Relaxed structures: Pm-3m NdZn(100) on P4mm BaTiO3(100)

5 cells of NdZn(100) on 4 of BaTiO3(100), with [02-1] along [010]; the film is strained by −1.1% and −2.6% in the plane and +2.9% along its normal. The learned potential PET-MAD placed the film on the substrate, for up to three pairs of terminations. DFT then relaxed up to 6 Å on each side of the interface, with the rest of the substrate held and the rest of the film rigid, and the same atoms of each slab alone.

The interface (20 Ba, 20 Nd, 60 O, 20 Ti and 20 Zn atoms), relaxed in r2SCAN+rVV10:
140
Lattice="7.9523 0 0 0 8.0758 0 0 0 48" pbc="T T F"
O 1.981 1.968 7.246
O 5.957 1.968 7.246
O 1.981 6.006 7.246
O 5.957 6.006 7.246
Ba 0.01 0.02 7.292
Ba 3.986 0.02 7.292
Ba 0.01 4.058 7.292
Ba 3.986 4.058 7.292
Ti 2.004 2.074 9.139
Ti 5.98 2.074 9.139
O 1.986 3.969 9.149
O 5.962 3.969 9.149
Ti 2.004 6.112 9.139
Ti 5.98 6.112 9.139
O 1.986 8.007 9.149
O 5.962 8.007 9.149
O 3.968 1.98 9.157
O 7.944 1.98 9.157
O 3.968 6.018 9.157
O 7.944 6.018 9.157
Ba 0.004 0.014 11.197
Ba 3.98 0.014 11.197
O 1.986 1.972 11.186
O 5.962 1.972 11.186
Ba 0.004 4.052 11.197
Ba 3.98 4.052 11.197
O 1.986 6.01 11.186
O 5.962 6.01 11.186
O 0 1.974 13.157
O 3.976 1.974 13.157
Ti 1.988 2.087 13.157
Ti 5.964 2.087 13.157
O 1.988 3.953 13.157
O 5.964 3.953 13.157
O 0 6.012 13.157
O 3.976 6.012 13.157
Ti 1.988 6.125 13.157
Ti 5.964 6.125 13.157
O 1.988 7.991 13.157
O 5.964 7.991 13.157
Ba 0 0.013 15.145
Ba 3.976 0.013 15.145
O 1.988 1.974 15.145
O 5.964 1.974 15.145
Ba 0 4.051 15.145
Ba 3.976 4.051 15.145
O 1.988 6.012 15.145
O 5.964 6.012 15.145
O 0 1.974 17.133
O 3.976 1.974 17.133
Ti 1.988 2.087 17.133
Ti 5.964 2.087 17.133
O 1.988 3.953 17.133
O 5.964 3.953 17.133
O 0 6.012 17.133
O 3.976 6.012 17.133
Ti 1.988 6.125 17.133
Ti 5.964 6.125 17.133
O 1.988 7.991 17.133
O 5.964 7.991 17.133
Ba 0 0.013 19.121
Ba 3.976 0.013 19.121
O 1.988 1.974 19.121
O 5.964 1.974 19.121
Ba 0 4.051 19.121
Ba 3.976 4.051 19.121
O 1.988 6.012 19.121
O 5.964 6.012 19.121
Ti 1.99 2.02 21.064
O 3.977 1.985 21.145
Ti 5.962 2.018 21.072
O 1.988 3.99 21.137
O 5.966 3.992 21.138
O 0.002 6.026 21.15
O 3.977 6.026 21.145
Ti 1.991 6.066 21.072
Ti 5.963 6.064 21.066
O 1.99 8.031 21.134
O 5.965 8.031 21.135
O 0.004 1.986 21.152
Ba 0.004 4.016 23.007
Ba 3.977 4.017 23.023
Ba 0.004 8.057 23.035
Ba 3.975 8.056 23.045
O 2.008 1.977 23.178
O 5.957 1.976 23.18
O 2 6.045 23.178
O 5.958 6.042 23.17
Ti 1.984 2.01 25.076
Ti 5.962 1.99 25.091
Ti 1.992 6.023 25.087
Ti 5.96 6.034 25.061
O 2.01 4.01 25.173
O 5.921 4.015 25.181
O 0.003 6.068 25.248
O 0.007 1.965 25.254
O 3.983 6.05 25.33
O 5.948 8.037 25.307
O 2.006 8.056 25.313
O 3.975 1.961 25.359
Nd 7.89 4.048 26.675
Nd 3.998 4.012 26.786
Nd 0.018 8.042 26.8
Nd 3.974 8.039 26.85
Zn 6.186 2.072 28.323
Zn 1.963 5.74 28.296
Zn 6.13 5.884 28.691
Nd 1.623 2.769 29.138
Zn 1.766 7.891 29.404
Zn 4.25 1.114 29.611
Nd 6.966 0.209 30.858
Nd 3.84 6.416 30.942
Nd 5.431 3.498 30.954
Nd 0.524 5.175 31.043
Nd 2.248 1.656 31.712
Zn 4.606 0.937 32.982
Zn 7.787 2.552 32.982
Zn 3.015 4.168 32.982
Zn 6.196 5.783 32.982
Zn 1.425 7.398 32.982
Nd 6.992 0.13 34.862
Nd 2.22 1.745 34.862
Nd 5.401 3.36 34.862
Nd 0.63 4.975 34.862
Nd 3.811 6.59 34.862
Zn 4.611 0.938 36.822
Zn 7.792 2.553 36.822
Zn 3.021 4.168 36.822
Zn 6.202 5.783 36.822
Zn 1.431 7.398 36.822
Nd 6.994 0.122 38.767
Nd 2.223 1.737 38.767
Nd 5.404 3.352 38.767
Nd 0.632 4.967 38.767
Nd 3.813 6.582 38.767
Zn 4.612 0.932 40.576
Zn 7.793 2.547 40.576
Zn 3.022 4.162 40.576
Zn 6.203 5.777 40.576
Zn 1.431 7.392 40.576

The strained slab of Pm-3m NdZn(100) alone (20 Nd and 20 Zn atoms), relaxed in r2SCAN+rVV10:
40
Lattice="7.9523 0 0 0 8.0758 0 0 0 26.88" pbc="T T F"
Nd 7.059 0.087 7.154
Nd 2.29 1.701 7.166
Nd 5.466 3.32 7.16
Nd 0.697 4.928 7.161
Nd 3.876 6.55 7.161
Zn 4.68 0.894 8.841
Zn 7.849 2.506 8.838
Zn 3.083 4.128 8.841
Zn 6.264 5.744 8.837
Zn 1.487 7.353 8.838
Nd 7.059 0.086 10.706
Nd 2.288 1.702 10.701
Nd 5.468 3.319 10.704
Nd 0.696 4.93 10.703
Nd 3.876 6.549 10.703
Zn 4.673 0.895 12.536
Zn 7.854 2.51 12.536
Zn 3.082 4.125 12.536
Zn 6.263 5.74 12.536
Zn 1.492 7.356 12.536
Nd 7.059 0.087 14.415
Nd 2.287 1.703 14.415
Nd 5.468 3.318 14.415
Nd 0.697 4.933 14.415
Nd 3.878 6.548 14.415
Zn 4.678 0.895 16.376
Zn 7.859 2.51 16.376
Zn 3.088 4.126 16.376
Zn 6.269 5.741 16.376
Zn 1.497 7.356 16.376
Nd 7.061 0.08 18.321
Nd 2.29 1.695 18.321
Nd 5.471 3.31 18.321
Nd 0.699 4.925 18.321
Nd 3.88 6.54 18.321
Zn 4.679 0.89 20.13
Zn 7.86 2.505 20.13
Zn 3.089 4.12 20.13
Zn 6.27 5.735 20.13
Zn 1.498 7.35 20.13
